Relaxed structures: Sc3Pd2

In Sc3Pd2, one Sc atom in 18 (10-fold site) was replaced by Lu, Hf or W. All runs used one cell of 30 atoms, in which the atoms and the lattice relaxed.

Sc3Pd2 (R-3), relaxed in r2SCAN+SOC:
{"group": "R-3", "cell": {"a": 8.228, "c": 15.358}, "sites": [["Pd", "18f", 0.021, 0.4064, 0.5712], ["Sc", "3a", 0, 0, 0], ["Sc", "6c", 0, 0, 0.2075], ["Sc", "18f", 0.0069, 0.7655, 0.5909]]}

Sc3Pd2 (R-3), relaxed in HSE06:
{"group": "R-3", "cell": {"a": 8.256, "c": 15.36}, "sites": [["Pd", "18f", 0.0216, 0.4076, 0.5715], ["Sc", "3a", 0, 0, 0], ["Sc", "6c", 0, 0, 0.2089], ["Sc", "18f", 0.0063, 0.7667, 0.5905]]}

Sc3Pd2 (R-3), relaxed in HSE12s:
{"group": "R-3", "cell": {"a": 8.269, "c": 15.379}, "sites": [["Pd", "18f", 0.0212, 0.4069, 0.5714], ["Sc", "3a", 0, 0, 0], ["Sc", "6c", 0, 0, 0.2084], ["Sc", "18f", 0.007, 0.766, 0.5908]]}

Lu substituting for Sc (10-fold site) in Sc3Pd2 (R-3), 1 in 18, relaxed in r2SCAN:
{"group": "R3", "cell": {"a": 8.264, "c": 30.682}, "sites": [["Lu", "3a", 0, 0, 0.8952], ["Pd", "9b", 0.0205, 0.4067, 0.7144], ["Pd", "9b", 0.0282, 0.41, 0.2143], ["Pd", "9b", 0.0718, 0.7179, 0.119], ["Pd", "9b", 0.072, 0.7189, 0.6192], ["Sc", "3a", 0, 0, 0.0008], ["Sc", "3a", 0, 0, 0.1041], ["Sc", "3a", 0, 0, 0.3961], ["Sc", "3a", 0, 0, 0.4996], ["Sc", "3a", 0, 0, 0.6042], ["Sc", "9b", 0.0081, 0.7697, 0.2044], ["Sc", "9b", 0.0084, 0.7669, 0.7048], ["Sc", "9b", 0.0985, 0.4239, 0.4616], ["Sc", "9b", 0.0992, 0.4261, 0.9623]]}

Lu substituting for Sc (10-fold site) in Sc3Pd2 (R-3), 1 in 18, relaxed in PBEsol:
{"group": "R3", "cell": {"a": 8.188, "c": 30.384}, "sites": [["Lu", "3a", 0, 0, 0.8954], ["Pd", "9b", 0.0212, 0.4074, 0.7143], ["Pd", "9b", 0.029, 0.4105, 0.2141], ["Pd", "9b", 0.0723, 0.7191, 0.6194], ["Pd", "9b", 0.0725, 0.7181, 0.1192], ["Sc", "3a", 0, 0, 0.0006], ["Sc", "3a", 0, 0, 0.1037], ["Sc", "3a", 0, 0, 0.3964], ["Sc", "3a", 0, 0, 0.4995], ["Sc", "3a", 0, 0, 0.604], ["Sc", "9b", 0.0063, 0.7687, 0.2045], ["Sc", "9b", 0.0067, 0.7659, 0.7049], ["Sc", "9b", 0.0978, 0.4247, 0.4616], ["Sc", "9b", 0.0985, 0.4269, 0.9622]]}

Lu substituting for Sc (10-fold site) in Sc3Pd2 (R-3), 1 in 18, relaxed in r2SCAN+SOC:
{"group": "R3", "cell": {"a": 8.261, "c": 30.676}, "sites": [["Lu", "3a", 0, 0, 0.8952], ["Pd", "9b", 0.0203, 0.4065, 0.7144], ["Pd", "9b", 0.0278, 0.4097, 0.2143], ["Pd", "9b", 0.0717, 0.7179, 0.119], ["Pd", "9b", 0.0719, 0.7189, 0.6192], ["Sc", "3a", 0, 0, 0.0008], ["Sc", "3a", 0, 0, 0.104], ["Sc", "3a", 0, 0, 0.3961], ["Sc", "3a", 0, 0, 0.4996], ["Sc", "3a", 0, 0, 0.6042], ["Sc", "9b", 0.0081, 0.7692, 0.2043], ["Sc", "9b", 0.0084, 0.7667, 0.7048], ["Sc", "9b", 0.0983, 0.4237, 0.4617], ["Sc", "9b", 0.0988, 0.4257, 0.9623]]}

Lu substituting for Sc (10-fold site) in Sc3Pd2 (R-3), 1 in 18, relaxed in HSE06:
{"group": "R3", "cell": {"a": 8.294, "c": 30.675}, "sites": [["Lu", "3a", 0, 0, 0.1058], ["Pd", "9b", 0.0203, 0.614, 0.7139], ["Pd", "9b", 0.0208, 0.6153, 0.2141], ["Pd", "9b", 0.0744, 0.3537, 0.619], ["Pd", "9b", 0.0783, 0.3629, 0.1191], ["Sc", "3a", 0, 0, 0.395], ["Sc", "3a", 0, 0, 0.5004], ["Sc", "3a", 0, 0, 0.6046], ["Sc", "3a", 0, 0, 0.8952], ["Sc", "3a", 0, 0, 0.999], ["Sc", "9b", 0.0051, 0.2385, 0.7044], ["Sc", "9b", 0.0084, 0.2424, 0.2054], ["Sc", "9b", 0.1024, 0.6756, 0.9617], ["Sc", "9b", 0.1052, 0.6745, 0.4623]]}

Lu substituting for Sc (10-fold site) in Sc3Pd2 (R-3), 1 in 18, relaxed in HSE12s:
{"group": "R3", "cell": {"a": 8.306, "c": 30.728}, "sites": [["Lu", "3a", 0, 0, 0.1057], ["Pd", "9b", 0.0197, 0.6143, 0.714], ["Pd", "9b", 0.0207, 0.6159, 0.2141], ["Pd", "9b", 0.0741, 0.3536, 0.619], ["Pd", "9b", 0.078, 0.3625, 0.119], ["Sc", "3a", 0, 0, 0.3952], ["Sc", "3a", 0, 0, 0.5003], ["Sc", "3a", 0, 0, 0.6043], ["Sc", "3a", 0, 0, 0.8955], ["Sc", "3a", 0, 0, 0.9992], ["Sc", "9b", 0.0061, 0.24, 0.7043], ["Sc", "9b", 0.0085, 0.2436, 0.2053], ["Sc", "9b", 0.1015, 0.6759, 0.9619], ["Sc", "9b", 0.1051, 0.6757, 0.4624]]}

Hf substituting for Sc (10-fold site) in Sc3Pd2 (R-3), 1 in 18, relaxed in r2SCAN:
{"group": "R3", "cell": {"a": 8.232, "c": 30.673}, "sites": [["Hf", "3a", 0, 0, 0.8973], ["Pd", "9b", 0.0187, 0.4048, 0.2138], ["Pd", "9b", 0.0215, 0.4054, 0.7149], ["Pd", "9b", 0.0737, 0.7185, 0.119], ["Pd", "9b", 0.0741, 0.7191, 0.6186], ["Sc", "3a", 0, 0, 0.0003], ["Sc", "3a", 0, 0, 0.1044], ["Sc", "3a", 0, 0, 0.3955], ["Sc", "3a", 0, 0, 0.4993], ["Sc", "3a", 0, 0, 0.6027], ["Sc", "9b", 0.0052, 0.7642, 0.7043], ["Sc", "9b", 0.0077, 0.7657, 0.2049], ["Sc", "9b", 0.0985, 0.4226, 0.962], ["Sc", "9b", 0.1008, 0.4301, 0.4627]]}

Hf substituting for Sc (10-fold site) in Sc3Pd2 (R-3), 1 in 18, relaxed in PBEsol:
{"group": "R3", "cell": {"a": 8.159, "c": 30.389}, "sites": [["Hf", "3a", 0, 0, 0.8974], ["Pd", "9b", 0.02, 0.406, 0.2137], ["Pd", "9b", 0.0219, 0.4062, 0.7147], ["Pd", "9b", 0.0743, 0.7189, 0.1192], ["Pd", "9b", 0.0749, 0.7196, 0.6187], ["Sc", "3a", 0, 0, 0.0002], ["Sc", "3a", 0, 0, 0.1039], ["Sc", "3a", 0, 0, 0.3959], ["Sc", "3a", 0, 0, 0.4993], ["Sc", "3a", 0, 0, 0.6025], ["Sc", "9b", 0.0043, 0.7638, 0.7045], ["Sc", "9b", 0.0062, 0.7652, 0.205], ["Sc", "9b", 0.098, 0.4239, 0.9619], ["Sc", "9b", 0.1004, 0.4308, 0.4625]]}

Hf substituting for Sc (10-fold site) in Sc3Pd2 (R-3), 1 in 18, relaxed in r2SCAN+SOC:
{"group": "R3", "cell": {"a": 8.232, "c": 30.662}, "sites": [["Hf", "3a", 0, 0, 0.8973], ["Pd", "9b", 0.0185, 0.4046, 0.2138], ["Pd", "9b", 0.0214, 0.4054, 0.7149], ["Pd", "9b", 0.0737, 0.7187, 0.119], ["Pd", "9b", 0.074, 0.719, 0.6186], ["Sc", "3a", 0, 0, 0.0002], ["Sc", "3a", 0, 0, 0.1042], ["Sc", "3a", 0, 0, 0.3956], ["Sc", "3a", 0, 0, 0.4994], ["Sc", "3a", 0, 0, 0.6026], ["Sc", "9b", 0.0052, 0.764, 0.7044], ["Sc", "9b", 0.0074, 0.7653, 0.2049], ["Sc", "9b", 0.0983, 0.4225, 0.962], ["Sc", "9b", 0.1008, 0.43, 0.4626]]}

Hf substituting for Sc (10-fold site) in Sc3Pd2 (R-3), 1 in 18, relaxed in HSE06:
{"group": "R3", "cell": {"a": 8.26, "c": 30.675}, "sites": [["Hf", "3a", 0, 0, 0.1036], ["Pd", "9b", 0.0206, 0.6138, 0.7146], ["Pd", "9b", 0.0228, 0.6143, 0.2142], ["Pd", "9b", 0.0723, 0.3524, 0.1197], ["Pd", "9b", 0.0734, 0.3559, 0.6185], ["Sc", "3a", 0, 0, 0.0002], ["Sc", "3a", 0, 0, 0.3967], ["Sc", "3a", 0, 0, 0.5006], ["Sc", "3a", 0, 0, 0.6049], ["Sc", "3a", 0, 0, 0.8952], ["Sc", "9b", 0.0025, 0.2343, 0.2041], ["Sc", "9b", 0.0101, 0.2439, 0.705], ["Sc", "9b", 0.0975, 0.6702, 0.9622], ["Sc", "9b", 0.1005, 0.6751, 0.4612]]}

Hf substituting for Sc (10-fold site) in Sc3Pd2 (R-3), 1 in 18, relaxed in HSE12s:
{"group": "R3", "cell": {"a": 8.27, "c": 30.711}, "sites": [["Hf", "3a", 0, 0, 0.8964], ["Pd", "9b", 0.0196, 0.4059, 0.2138], ["Pd", "9b", 0.022, 0.4061, 0.7148], ["Pd", "9b", 0.0735, 0.7193, 0.6186], ["Pd", "9b", 0.0745, 0.7189, 0.1191], ["Sc", "3a", 0, 0, 0.1046], ["Sc", "3a", 0, 0, 0.3952], ["Sc", "3a", 0, 0, 0.4994], ["Sc", "3a", 0, 0, 0.6034], ["Sc", "3a", 0, 0, 0.9998], ["Sc", "9b", 0.0049, 0.7641, 0.7044], ["Sc", "9b", 0.0081, 0.7668, 0.2052], ["Sc", "9b", 0.0993, 0.4226, 0.9618], ["Sc", "9b", 0.1014, 0.4309, 0.4627]]}

W substituting for Sc (10-fold site) in Sc3Pd2 (R-3), 1 in 18, relaxed in r2SCAN:
{"group": "R3", "cell": {"a": 8.181, "c": 30.634}, "sites": [["Pd", "9b", 0.0212, 0.399, 0.2178], ["Pd", "9b", 0.0239, 0.405, 0.7135], ["Pd", "9b", 0.0708, 0.7164, 0.6184], ["Pd", "9b", 0.0839, 0.7282, 0.1191], ["Sc", "3a", 0, 0, 0.1014], ["Sc", "3a", 0, 0, 0.3981], ["Sc", "3a", 0, 0, 0.5043], ["Sc", "3a", 0, 0, 0.605], ["Sc", "3a", 0, 0, 0.9904], ["Sc", "9b", 0.0017, 0.2331, 0.2966], ["Sc", "9b", 0.0064, 0.7585, 0.7053], ["Sc", "9b", 0.0862, 0.6727, 0.8713], ["Sc", "9b", 0.1116, 0.4357, 0.4656], ["W", "3a", 0, 0, 0.8784]]}

W substituting for Sc (10-fold site) in Sc3Pd2 (R-3), 1 in 18, relaxed in PBEsol:
{"group": "R3", "cell": {"a": 8.111, "c": 30.308}, "sites": [["Pd", "9b", 0.0233, 0.4002, 0.2175], ["Pd", "9b", 0.0249, 0.4056, 0.7134], ["Pd", "9b", 0.0729, 0.7168, 0.6185], ["Pd", "9b", 0.0851, 0.7284, 0.1191], ["Sc", "3a", 0, 0, 0.1017], ["Sc", "3a", 0, 0, 0.3979], ["Sc", "3a", 0, 0, 0.504], ["Sc", "3a", 0, 0, 0.6052], ["Sc", "3a", 0, 0, 0.9916], ["Sc", "9b", 0.0024, 0.2333, 0.2964], ["Sc", "9b", 0.005, 0.7591, 0.7054], ["Sc", "9b", 0.0864, 0.6735, 0.8712], ["Sc", "9b", 0.1118, 0.4369, 0.4655], ["W", "3a", 0, 0, 0.8789]]}

W substituting for Sc (10-fold site) in Sc3Pd2 (R-3), 1 in 18, relaxed in r2SCAN+SOC:
{"group": "R3", "cell": {"a": 8.186, "c": 30.58}, "sites": [["Pd", "9b", 0.0207, 0.399, 0.2175], ["Pd", "9b", 0.0238, 0.4051, 0.7136], ["Pd", "9b", 0.0711, 0.7169, 0.6184], ["Pd", "9b", 0.0823, 0.7273, 0.1192], ["Sc", "3a", 0, 0, 0.1013], ["Sc", "3a", 0, 0, 0.3982], ["Sc", "3a", 0, 0, 0.5041], ["Sc", "3a", 0, 0, 0.6048], ["Sc", "3a", 0, 0, 0.9903], ["Sc", "9b", 0.0014, 0.2329, 0.2966], ["Sc", "9b", 0.0064, 0.7583, 0.7052], ["Sc", "9b", 0.0865, 0.6722, 0.8715], ["Sc", "9b", 0.1107, 0.4352, 0.4654], ["W", "3a", 0, 0, 0.8792]]}

W substituting for Sc (10-fold site) in Sc3Pd2 (R-3), 1 in 18, relaxed in HSE06:
{"group": "R3", "cell": {"a": 8.207, "c": 30.627}, "sites": [["Pd", "9b", 0.0197, 0.6143, 0.7145], ["Pd", "9b", 0.0226, 0.6025, 0.2138], ["Pd", "9b", 0.0653, 0.3555, 0.116], ["Pd", "9b", 0.0733, 0.3592, 0.6205], ["Sc", "3a", 0, 0, 0.0108], ["Sc", "3a", 0, 0, 0.3952], ["Sc", "3a", 0, 0, 0.4958], ["Sc", "3a", 0, 0, 0.6024], ["Sc", "3a", 0, 0, 0.8985], ["Sc", "9b", 0.0081, 0.2285, 0.2011], ["Sc", "9b", 0.0091, 0.7524, 0.7946], ["Sc", "9b", 0.0902, 0.6706, 0.9609], ["Sc", "9b", 0.1034, 0.4349, 0.3705], ["W", "3a", 0, 0, 0.1214]]}

W substituting for Sc (10-fold site) in Sc3Pd2 (R-3), 1 in 18, relaxed in HSE12s:
{"group": "R3", "cell": {"a": 8.218, "c": 30.632}, "sites": [["Pd", "9b", 0.0231, 0.3991, 0.2175], ["Pd", "9b", 0.0256, 0.4066, 0.7128], ["Pd", "9b", 0.071, 0.7181, 0.6188], ["Pd", "9b", 0.087, 0.7313, 0.1195], ["Sc", "3a", 0, 0, 0.1012], ["Sc", "3a", 0, 0, 0.3977], ["Sc", "3a", 0, 0, 0.5042], ["Sc", "3a", 0, 0, 0.6051], ["Sc", "3a", 0, 0, 0.9889], ["Sc", "9b", 0.0018, 0.2321, 0.2962], ["Sc", "9b", 0.0052, 0.7575, 0.7057], ["Sc", "9b", 0.0858, 0.6766, 0.8718], ["Sc", "9b", 0.1136, 0.4372, 0.4658], ["W", "3a", 0, 0, 0.8786]]}
